Relaxed structures from a DFT study of an adatom of Cl on free-standing monolayer h-BN

They can include metastable forms and reference structures, such as a clean host or a free molecule. Learned potentials proposed many of the starting structures, and made any amorphous part.

A slab (B81ClN81, charge -1), relaxed in HSE06:
163
Lattice="22.4557 0 0 -11.2278 19.4472 0 0 0 16" pbc="T T F"
N 9.988 1.435 6.648
N 12.484 1.435 6.638
B 11.236 2.155 6.648
B 13.734 2.154 6.648
B 16.229 6.476 6.647
N -3.734 7.919 6.633
N -1.239 7.92 6.646
N 16.227 7.918 6.638
B -4.981 8.638 6.63
B -2.486 8.638 6.632
B 14.98 8.639 6.648
N -4.982 10.08 6.622
N -2.487 10.08 6.618
N 0.008 10.08 6.635
N 14.979 10.08 6.648
B -6.23 10.801 6.635
B -3.735 10.8 6.616
B -1.24 10.799 6.621
B 1.255 10.799 6.644
N -6.229 12.24 6.635
N -3.734 12.24 6.611
N -1.24 12.24 6.611
N 1.255 12.24 6.632
B -4.983 12.962 6.623
B -2.488 12.961 6.608
B 0.008 12.96 6.618
B 2.503 12.961 6.644
N -4.981 14.4 6.626
N -2.487 14.4 6.606
N 0.008 14.401 6.611
N 2.502 14.4 6.635
B -3.736 15.122 6.618
B -1.24 15.121 6.608
B 1.255 15.121 6.621
N -3.734 16.561 6.626
N -1.24 16.561 6.611
N 1.255 16.561 6.618
N 3.749 16.56 6.646
B -2.489 17.282 6.623
B 0.008 17.281 6.616
B 2.504 17.281 6.632
N -2.487 18.722 6.635
N 0.008 18.722 6.623
N 2.503 18.721 6.633
B -1.241 19.442 6.635
B 1.257 19.441 6.631
N 4.997 1.435 6.743
N 7.492 1.435 6.68
N 14.979 1.435 6.655
N 17.475 1.435 6.716
B 6.238 2.152 6.715
B 8.737 2.154 6.671
B 16.234 2.152 6.681
N -1.239 3.599 6.749
N 6.244 3.596 6.722
N 8.74 3.596 6.686
N 11.236 3.596 6.659
N 13.732 3.596 6.651
N 16.227 3.596 6.671
N 18.723 3.596 6.716
B -2.48 4.311 6.712
B 0.008 4.312 6.739
B 2.496 4.312 6.747
B 4.991 4.313 6.736
B 7.489 4.315 6.707
B 9.987 4.316 6.678
B 12.485 4.316 6.658
B 14.983 4.314 6.657
B 17.481 4.312 6.681
N -2.486 5.759 6.671
N 0.008 5.761 6.694
N 2.502 5.759 6.714
N 4.997 5.758 6.723
N 7.492 5.757 6.712
N 9.988 5.757 6.689
N 12.484 5.757 6.664
N 14.979 5.757 6.651
N 17.475 5.757 6.655
B -3.731 6.475 6.653
B -1.238 6.475 6.67
B 1.254 6.476 6.694
B 3.747 6.475 6.713
B 6.242 6.476 6.718
B 8.739 6.477 6.705
B 11.236 6.478 6.681
B 13.733 6.477 6.658
N 1.255 7.92 6.671
N 3.75 7.919 6.699
N 6.245 7.919 6.715
N 8.74 7.919 6.71
N 11.236 7.919 6.689
N 13.731 7.919 6.659
B 0.008 8.638 6.65
B 2.502 8.638 6.679
B 4.996 8.638 6.705
B 7.492 8.639 6.715
B 9.988 8.641 6.704
B 12.484 8.641 6.678
N 2.502 10.08 6.666
N 4.997 10.08 6.697
N 7.492 10.08 6.715
N 9.988 10.08 6.712
N 12.483 10.08 6.685
B 3.75 10.8 6.677
B 6.245 10.801 6.705
B 8.74 10.803 6.718
B 11.236 10.804 6.707
B 13.731 10.804 6.671
N 3.749 12.24 6.666
N 6.244 12.24 6.699
N 8.74 12.241 6.723
N 11.236 12.242 6.722
N 13.731 12.241 6.68
B -7.478 12.965 6.662
B 4.998 12.962 6.679
B 7.493 12.965 6.713
B 9.989 12.969 6.736
B 12.483 12.969 6.715
N -7.476 14.401 6.673
N 4.996 14.4 6.671
N 7.491 14.401 6.714
N 12.484 14.403 6.743
B -8.727 15.13 6.721
B -6.232 15.124 6.655
B 3.751 15.121 6.651
B 6.247 15.124 6.694
B 8.742 15.13 6.747
N -8.723 16.561 6.748
N -6.228 16.56 6.67
N 6.243 16.56 6.694
B -7.482 17.285 6.725
B -4.986 17.282 6.656
B 5.001 17.282 6.67
B 7.497 17.284 6.739
N -7.476 18.721 6.748
N -4.982 18.721 6.673
N 4.997 18.721 6.671
N 7.491 18.72 6.749
B -6.239 19.44 6.721
B -3.739 19.441 6.663
B 3.755 19.441 6.653
B 6.254 19.44 6.712
N 19.969 1.436 6.842
B 3.737 2.149 6.79
B 18.734 2.148 6.761
N 1.255 3.6 6.765
N 3.749 3.597 6.759
N 9.988 14.402 6.759
B 11.236 15.137 6.79
N 8.738 16.561 6.765
N 0.007 1.45 6.942
N 2.502 1.436 6.858
B -1.224 2.147 6.852
B 1.239 2.147 6.864
N 11.236 16.562 6.858
B -9.973 17.3 6.857
B 9.988 17.3 6.863
N -9.961 18.716 6.941
N 9.976 18.716 6.942
B -8.741 19.434 6.857
B 8.756 19.434 6.852
B -11.22 19.443 7.315
Cl -11.221 19.442 9.394

A slab (B81ClN81, charge -1), relaxed in HSE06:
163
Lattice="22.4557 0 0 -11.2278 19.4472 0 0 0 16" pbc="T T F"
B 9.979 -0.001 6.618
B 12.477 -0.001 6.627
N 9.98 1.44 6.626
N 12.476 1.44 6.635
B 8.729 2.158 6.641
B 11.228 2.159 6.631
N 8.732 3.601 6.641
N 11.228 3.601 6.633
B 9.979 4.32 6.634
B 12.477 4.32 6.64
N 7.484 5.762 6.642
N 9.98 5.762 6.63
N 12.476 5.762 6.635
B 6.234 6.48 6.645
B 8.731 6.482 6.632
B 11.228 6.482 6.63
B 13.725 6.482 6.639
N -3.742 7.923 6.637
N -1.247 7.924 6.637
N 1.247 7.924 6.635
N 3.742 7.923 6.633
N 6.237 7.923 6.629
N 8.732 7.923 6.627
N 11.228 7.923 6.629
N 13.723 7.923 6.631
N 16.219 7.923 6.634
B -4.988 8.643 6.626
B -2.494 8.642 6.623
B 0 8.642 6.622
B 2.494 8.642 6.622
B 4.988 8.643 6.624
B 7.484 8.644 6.627
B 9.98 8.645 6.631
B 12.476 8.645 6.632
B 14.972 8.644 6.629
N -4.989 10.084 6.608
N -2.495 10.084 6.598
N 0 10.084 6.595
N 2.495 10.084 6.601
N 4.99 10.084 6.613
N 7.485 10.085 6.627
N 9.98 10.085 6.639
N 12.476 10.085 6.638
N 14.971 10.085 6.624
B -6.237 10.806 6.615
B -3.742 10.804 6.597
B -1.247 10.804 6.588
B 1.247 10.804 6.591
B 3.742 10.804 6.604
B 6.237 10.806 6.623
B 8.733 10.808 6.642
B 13.723 10.808 6.638
N -6.237 12.245 6.617
N -3.742 12.245 6.587
N -1.247 12.245 6.575
N 1.247 12.245 6.58
N 3.742 12.245 6.6
N 6.237 12.245 6.63
B -7.486 12.97 6.646
B -4.991 12.967 6.605
B -2.495 12.965 6.579
B 0 12.965 6.575
B 2.495 12.965 6.591
B 4.991 12.966 6.621
N -4.989 14.405 6.612
N -2.494 14.405 6.58
N 0 14.405 6.575
N 2.494 14.405 6.595
N 4.989 14.405 6.634
B -3.744 15.126 6.601
B -1.248 15.126 6.58
B 1.248 15.126 6.588
B 3.744 15.126 6.621
N -3.742 16.565 6.613
N -1.247 16.565 6.589
N 1.247 16.565 6.599
N 3.741 16.565 6.637
B -2.497 17.286 6.606
B 0 17.286 6.598
B 2.497 17.286 6.624
N -2.495 18.726 6.619
N 0 18.726 6.61
N 2.495 18.726 6.638
B -3.747 19.445 6.648
N 4.989 1.439 6.738
N 7.484 1.439 6.658
N 14.972 1.439 6.68
B 6.23 2.157 6.693
B 13.727 2.158 6.656
B 16.226 2.157 6.715
N 3.741 3.601 6.744
N 6.236 3.6 6.683
N 13.724 3.601 6.655
N 16.22 3.6 6.702
B -2.488 4.316 6.748
B 2.488 4.316 6.738
B 4.983 4.317 6.698
B 7.48 4.319 6.655
B 14.975 4.319 6.67
B 17.473 4.317 6.715
N -2.494 5.763 6.696
N 0 5.765 6.698
N 2.494 5.763 6.687
N 4.989 5.762 6.666
N 14.972 5.762 6.654
N 17.467 5.762 6.679
B -3.739 6.48 6.671
B -1.246 6.48 6.677
B 1.246 6.48 6.674
B 3.739 6.48 6.662
B 16.222 6.48 6.655
B 11.228 10.809 6.651
N 8.732 12.246 6.662
N 11.228 12.246 6.679
N 13.723 12.246 6.655
B 7.486 12.97 6.659
B 9.981 12.974 6.694
B 12.475 12.974 6.689
N -7.484 14.406 6.667
N 7.484 14.406 6.684
N 9.98 14.407 6.74
N 12.476 14.407 6.734
B -8.734 15.135 6.722
B -6.239 15.129 6.65
B 6.239 15.128 6.672
B 8.734 15.134 6.734
N -6.235 16.565 6.672
N 6.235 16.565 6.696
B -7.49 17.289 6.736
B -4.993 17.286 6.651
B 4.993 17.286 6.677
N -4.99 18.725 6.669
N 4.99 18.725 6.696
B -6.246 19.444 6.724
B 3.747 19.445 6.672
B 6.246 19.444 6.748
N 17.467 1.439 6.76
B 3.73 2.153 6.79
B 18.726 2.153 6.807
N -1.247 3.604 6.784
N 1.247 3.604 6.777
N 18.715 3.601 6.76
B 0 4.317 6.757
B 11.228 15.141 6.786
N -8.73 16.565 6.762
N 8.73 16.565 6.775
B 7.49 17.289 6.755
N -7.483 18.725 6.763
N 7.483 18.725 6.783
N 2.496 1.441 6.875
N 19.961 1.441 6.889
B -1.232 2.152 6.892
B 1.232 2.152 6.885
N 11.228 16.566 6.873
B -9.98 17.304 6.877
B 9.98 17.304 6.883
B -8.748 19.438 6.878
B 8.748 19.438 6.891
N 0 1.455 6.977
N -9.968 18.72 6.97
N 9.968 18.719 6.976
B 0.001 -0.001 7.35
Cl -11.224 19.443 9.425

A slab (B81ClN81, charge +1), relaxed in rev-vdW-DF2:
163
Lattice="22.5838 0 0 -11.2919 19.5581 0 0 0 16" pbc="T T F"
B 7.537 0.004 6.834
B 10.041 0.002 6.812
B 12.547 0.002 6.806
B 15.052 0.002 6.811
B 17.556 0.004 6.833
N 10.038 1.45 6.805
N 12.547 1.449 6.799
N 15.055 1.45 6.803
N 7.53 1.45 6.825
N 17.563 1.45 6.822
B 6.285 2.18 6.839
B 8.789 2.177 6.809
B 11.294 2.175 6.798
B 13.799 2.175 6.797
B 16.304 2.177 6.807
B 18.808 2.18 6.836
N 6.276 3.623 6.825
N 8.784 3.623 6.803
N 11.293 3.622 6.794
N 13.801 3.622 6.793
N 16.309 3.623 6.8
N 18.817 3.623 6.821
B 7.534 4.35 6.81
B 10.04 4.348 6.796
B 12.547 4.347 6.791
B 15.053 4.348 6.794
B 17.559 4.35 6.806
B 5.027 4.352 6.834
B 20.066 4.352 6.831
N -2.511 5.795 6.821
N 0 5.792 6.844
N 2.51 5.792 6.845
N 5.02 5.795 6.824
N 7.529 5.795 6.806
N 10.038 5.795 6.795
N 12.547 5.795 6.79
N 15.055 5.795 6.792
N 17.564 5.795 6.802
B -1.258 6.522 6.828
B 1.255 6.521 6.841
B 3.767 6.521 6.831
B 6.277 6.522 6.813
B 8.785 6.52 6.8
B 11.293 6.519 6.793
B 13.8 6.519 6.791
B 16.308 6.52 6.796
B 18.816 6.522 6.809
N -3.765 7.968 6.809
N -1.255 7.967 6.823
N 1.255 7.966 6.832
N 3.764 7.967 6.825
N 6.274 7.968 6.812
N 8.783 7.968 6.801
N 11.292 7.967 6.795
N 13.801 7.967 6.794
N 16.31 7.968 6.798
B -5.02 8.692 6.805
B -2.511 8.693 6.816
B -0.001 8.693 6.827
B 2.51 8.693 6.829
B 5.02 8.693 6.819
B 7.529 8.692 6.808
B 10.038 8.69 6.8
B 12.547 8.689 6.797
B 15.055 8.69 6.798
N -5.019 10.141 6.81
N -2.51 10.141 6.819
N 0 10.14 6.827
N 2.51 10.14 6.828
N 5.019 10.141 6.821
N 7.529 10.141 6.813
N 10.038 10.14 6.807
N 12.547 10.139 6.804
N 15.056 10.14 6.805
B -3.764 10.864 6.817
B -1.255 10.865 6.824
B 1.255 10.866 6.828
B 3.764 10.865 6.826
B 6.274 10.864 6.82
B 8.783 10.861 6.814
B 11.292 10.858 6.811
B 13.801 10.858 6.81
B 16.311 10.861 6.812
N -6.274 12.313 6.824
N -3.765 12.315 6.825
N -1.256 12.315 6.827
N 1.255 12.314 6.829
N 3.765 12.315 6.828
N 6.275 12.315 6.827
N 8.783 12.313 6.826
N 11.292 12.312 6.826
N 13.801 12.312 6.826
B -5.018 13.035 6.831
B -2.509 13.038 6.829
B 0 13.039 6.828
B 2.509 13.039 6.829
B 5.019 13.038 6.83
B 7.528 13.035 6.833
B 10.036 13.029 6.836
B 12.547 13.025 6.841
B 15.057 13.029 6.835
N -5.022 14.489 6.847
N -2.511 14.489 6.834
N -0.001 14.488 6.828
N 2.51 14.488 6.828
N 5.021 14.489 6.834
N 7.531 14.489 6.848
B -3.762 15.211 6.843
B -1.254 15.212 6.829
B 1.255 15.212 6.826
B 3.763 15.212 6.829
B 6.272 15.211 6.844
N -3.766 16.663 6.847
N -1.256 16.662 6.826
N 1.255 16.661 6.82
N 3.765 16.662 6.826
N 6.276 16.663 6.847
B -2.506 17.386 6.831
B 0.001 17.386 6.818
B 2.508 17.386 6.818
B 5.015 17.386 6.831
N -2.508 18.835 6.824
N 0 18.835 6.811
N 2.509 18.835 6.811
N 5.018 18.835 6.823
B 5.039 0.008 6.895
B 20.054 0.008 6.894
N 5.022 1.451 6.876
N 20.071 1.451 6.874
B 3.781 2.187 6.894
B 21.312 2.187 6.893
N -1.257 3.623 6.858
N 1.255 3.617 6.898
N 3.767 3.623 6.86
B -0.005 4.352 6.867
B 2.514 4.352 6.868
N -7.529 14.485 6.862
N 10.038 14.485 6.862
N 12.546 14.484 6.878
B -6.271 15.205 6.87
B 8.78 15.205 6.871
B 11.289 15.19 6.896
B 13.804 15.19 6.896
N -6.278 16.663 6.901
N 8.787 16.663 6.9
B -5.012 17.386 6.87
B 7.521 17.386 6.87
N -5.017 18.836 6.861
N 7.526 18.836 6.86
N -0.004 1.451 6.97
N 2.513 1.451 6.971
B 1.255 2.187 6.956
N -8.783 16.656 6.973
N 11.292 16.656 6.972
B -7.516 17.378 6.958
B 10.025 17.378 6.957
N -7.524 18.836 6.972
N 10.034 18.836 6.971
B 2.576 0.039 7.07
B 22.517 0.039 7.069
B 12.547 17.308 7.071
N -10.037 18.834 7.364
Cl -10.038 18.834 9.21

A slab (B81ClN81, net moment 1 μB), relaxed in rev-vdW-DF2:
163
Lattice="22.5838 0 0 -11.2919 19.5581 0 0 0 16" pbc="T T F"
B 2.527 0.01 6.725
B 5.022 0.001 6.694
B 7.529 0.001 6.691
B 10.038 0 6.686
B 12.546 0 6.682
B 15.055 0 6.683
B 17.564 0.001 6.686
B 20.071 0.001 6.691
B 22.566 0.01 6.724
N -0.002 1.45 6.691
N 2.511 1.45 6.691
N 5.02 1.449 6.693
N 7.529 1.449 6.689
N 10.038 1.449 6.683
N 12.547 1.449 6.679
N 15.055 1.449 6.68
N 17.564 1.449 6.684
N 20.073 1.449 6.689
B -1.258 2.176 6.69
B 1.255 2.173 6.697
B 3.767 2.175 6.692
B 6.275 2.174 6.691
B 8.783 2.174 6.685
B 11.292 2.173 6.68
B 13.801 2.173 6.678
B 16.31 2.174 6.681
B 18.818 2.174 6.687
N -1.256 3.623 6.687
N 1.255 3.62 6.692
N 3.765 3.623 6.689
N 6.274 3.622 6.687
N 8.783 3.622 6.682
N 11.292 3.622 6.677
N 13.801 3.622 6.676
N 16.31 3.622 6.679
N 18.819 3.622 6.684
B -2.51 4.347 6.685
B -0.001 4.346 6.69
B 2.51 4.346 6.691
B 5.02 4.347 6.688
B 7.529 4.347 6.684
B 10.038 4.346 6.679
B 12.546 4.346 6.676
B 15.055 4.346 6.677
B 17.564 4.347 6.681
N -2.51 5.795 6.684
N 0 5.794 6.688
N 2.509 5.794 6.689
N 5.019 5.795 6.686
N 7.528 5.795 6.682
N 10.037 5.795 6.677
N 12.547 5.795 6.675
N 15.056 5.795 6.676
N 17.565 5.795 6.68
B -3.764 6.52 6.682
B -1.255 6.519 6.686
B 1.255 6.519 6.688
B 3.764 6.519 6.687
B 6.274 6.52 6.683
B 8.783 6.519 6.679
B 11.292 6.519 6.676
B 13.801 6.519 6.676
B 16.31 6.52 6.678
N -3.764 7.968 6.682
N -1.255 7.968 6.685
N 1.255 7.968 6.686
N 3.764 7.968 6.685
N 6.273 7.968 6.682
N 8.783 7.968 6.679
N 11.292 7.968 6.677
N 13.801 7.968 6.677
N 16.31 7.968 6.679
B -5.019 8.692 6.682
B -2.509 8.692 6.684
B 0 8.692 6.686
B 2.509 8.692 6.686
B 5.019 8.692 6.684
B 7.528 8.692 6.681
B 10.037 8.692 6.679
B 12.547 8.692 6.679
B 15.056 8.692 6.68
N -5.019 10.141 6.685
N -2.509 10.141 6.685
N 0 10.141 6.685
N 2.509 10.141 6.684
N 5.019 10.141 6.683
N 7.528 10.141 6.682
N 10.037 10.141 6.682
N 12.547 10.141 6.682
N 15.056 10.141 6.683
B -6.273 10.865 6.686
B -3.764 10.866 6.687
B -1.255 10.866 6.686
B 1.255 10.866 6.685
B 3.764 10.866 6.684
B 6.273 10.866 6.684
B 8.782 10.865 6.684
B 11.292 10.865 6.684
B 13.801 10.865 6.685
N -6.273 12.314 6.69
N -3.764 12.315 6.689
N -1.255 12.314 6.687
N 1.255 12.314 6.685
N 3.764 12.314 6.685
N 6.273 12.315 6.685
N 8.783 12.314 6.686
N 11.292 12.314 6.688
N 13.801 12.314 6.689
B -7.528 13.037 6.691
B -5.019 13.039 6.692
B -2.51 13.039 6.69
B 0 13.039 6.687
B 2.509 13.039 6.685
B 5.019 13.039 6.686
B 7.528 13.039 6.688
B 10.037 13.037 6.689
B 12.547 13.037 6.691
N -7.528 14.486 6.693
N -5.019 14.488 6.694
N -2.51 14.488 6.691
N 0 14.488 6.687
N 2.509 14.488 6.685
N 5.019 14.488 6.687
N 7.529 14.488 6.69
N 10.037 14.486 6.69
N 12.547 14.486 6.694
B -8.782 15.208 6.695
B -6.274 15.211 6.696
B -3.764 15.212 6.694
B -1.255 15.212 6.69
B 1.255 15.212 6.686
B 3.764 15.212 6.686
B 6.274 15.212 6.689
B 8.783 15.211 6.693
B 11.291 15.208 6.694
N -8.783 16.658 6.694
N -6.275 16.662 6.698
N -3.765 16.661 6.694
N -1.255 16.661 6.689
N 1.255 16.661 6.686
N 3.764 16.661 6.686
N 6.274 16.661 6.689
N 8.784 16.662 6.694
N 11.292 16.658 6.693
B -7.528 17.385 6.701
B -5.018 17.386 6.696
B -2.509 17.385 6.692
B 0 17.385 6.687
B 2.509 17.385 6.685
B 5.019 17.385 6.687
B 7.528 17.386 6.691
B 10.037 17.385 6.698
B 12.547 17.365 6.726
N -10.037 18.834 6.741
N -7.526 18.835 6.693
N -5.018 18.834 6.693
N -2.509 18.834 6.69
N 0 18.834 6.685
N 2.509 18.834 6.683
N 5.018 18.834 6.685
N 7.527 18.834 6.688
N 10.035 18.835 6.691
Cl -10.04 18.835 9.325

A slab (B81ClN81, charge -1), relaxed in rev-vdW-DF2:
163
Lattice="22.5838 0 0 -11.2919 19.5581 0 0 0 16" pbc="T T F"
B 10.036 -0.001 6.646
B 12.548 -0.001 6.646
N -3.763 7.969 6.648
N -1.254 7.97 6.644
N 1.254 7.97 6.645
B -5.017 8.692 6.645
B -2.508 8.692 6.638
B 0 8.692 6.636
B 2.508 8.692 6.64
B 5.017 8.692 6.648
N -5.018 10.142 6.636
N -2.509 10.142 6.623
N 0 10.142 6.619
N 2.509 10.142 6.625
N 5.018 10.142 6.638
B -6.273 10.867 6.646
B -3.764 10.866 6.627
B -1.254 10.865 6.617
B 1.254 10.865 6.618
B 3.763 10.866 6.629
B 6.273 10.867 6.648
N -6.272 12.315 6.649
N -3.763 12.314 6.624
N -1.254 12.315 6.611
N 1.254 12.315 6.611
N 3.763 12.314 6.625
B -5.019 13.04 6.639
B -2.509 13.039 6.617
B 0 13.039 6.61
B 2.509 13.039 6.618
B 5.019 13.04 6.64
N -5.017 14.487 6.646
N -2.508 14.487 6.62
N 0 14.487 6.611
N 2.508 14.487 6.62
N 5.017 14.487 6.646
B -3.765 15.212 6.637
B -1.255 15.212 6.618
B 1.255 15.212 6.618
B 3.765 15.212 6.637
N -3.763 16.659 6.646
N -1.254 16.66 6.624
N 1.254 16.66 6.624
N 3.763 16.659 6.645
B -2.511 17.384 6.64
B 0 17.384 6.628
B 2.511 17.384 6.639
N -2.509 18.833 6.65
N 0 18.833 6.637
N 2.509 18.833 6.649
B 7.524 -0.002 6.673
B 15.06 -0.002 6.671
N 5.017 1.447 6.741
N 7.527 1.448 6.681
N 10.037 1.448 6.654
N 12.547 1.448 6.653
N 15.057 1.448 6.678
N 17.566 1.447 6.74
B 6.266 2.169 6.708
B 8.779 2.171 6.667
B 11.292 2.171 6.654
B 13.805 2.171 6.666
B 16.318 2.169 6.706
N 3.762 3.621 6.741
N 6.272 3.621 6.7
N 8.782 3.621 6.669
N 11.292 3.621 6.657
N 13.802 3.621 6.667
N 16.312 3.621 6.697
N 18.822 3.621 6.739
B -2.503 4.341 6.727
B 0 4.341 6.736
B 2.503 4.341 6.729
B 5.011 4.342 6.708
B 7.523 4.344 6.679
B 10.036 4.345 6.662
B 12.548 4.345 6.661
B 15.06 4.344 6.677
B 17.572 4.342 6.705
N -2.508 5.796 6.685
N 0 5.798 6.689
N 2.508 5.796 6.687
N 5.017 5.795 6.681
N 7.527 5.795 6.669
N 10.037 5.795 6.661
N 12.547 5.795 6.659
N 15.057 5.795 6.666
N 17.567 5.795 6.678
B -3.76 6.517 6.67
B -1.253 6.517 6.673
B 1.253 6.517 6.674
B 3.76 6.517 6.673
B 6.27 6.517 6.668
B 8.781 6.519 6.663
B 11.292 6.519 6.66
B 13.803 6.519 6.661
B 16.314 6.517 6.665
N 3.763 7.969 6.65
N 6.272 7.968 6.655
N 8.782 7.968 6.659
N 11.292 7.969 6.66
N 13.802 7.968 6.657
N 16.311 7.968 6.652
B 7.527 8.693 6.656
B 10.037 8.694 6.663
B 12.547 8.694 6.662
B 15.057 8.693 6.654
N 7.527 10.142 6.655
N 10.037 10.142 6.669
N 12.547 10.142 6.668
N 15.056 10.142 6.653
B 8.782 10.87 6.668
B 11.292 10.871 6.679
B 13.801 10.87 6.667
N 6.272 12.315 6.651
N 8.782 12.316 6.681
N 11.292 12.316 6.7
N 13.802 12.316 6.68
B -7.528 13.043 6.672
B 7.528 13.043 6.673
B 10.038 13.047 6.708
B 12.546 13.047 6.708
N -7.526 14.488 6.687
N 7.526 14.488 6.688
N 10.037 14.489 6.742
N 12.547 14.489 6.742
B -8.784 15.22 6.73
B -6.275 15.214 6.674
B 6.275 15.214 6.674
B 8.784 15.22 6.73
N -6.271 16.659 6.69
N 6.271 16.659 6.69
B -7.532 17.387 6.738
B -5.022 17.385 6.674
B 5.021 17.385 6.674
B 7.532 17.387 6.737
N -5.018 18.832 6.687
N 5.018 18.832 6.686
B -6.281 19.555 6.729
B 6.281 19.555 6.728
B 3.751 2.165 6.782
B 18.833 2.165 6.781
N -1.254 3.625 6.756
N 1.254 3.625 6.756
B 11.292 15.227 6.783
N -8.78 16.66 6.757
N 8.78 16.66 6.757
N -7.526 18.832 6.757
N 7.526 18.832 6.757
N 2.509 1.449 6.853
N 20.075 1.449 6.852
N 0 1.462 6.931
B -1.239 2.164 6.854
B 1.239 2.164 6.854
N 11.292 16.661 6.854
B -10.037 17.403 6.855
B 10.037 17.403 6.855
N -10.026 18.827 6.932
N 10.026 18.827 6.932
B -8.798 19.549 6.855
B 8.798 19.549 6.854
B 0 0 7.301
Cl 0 0.001 9.39
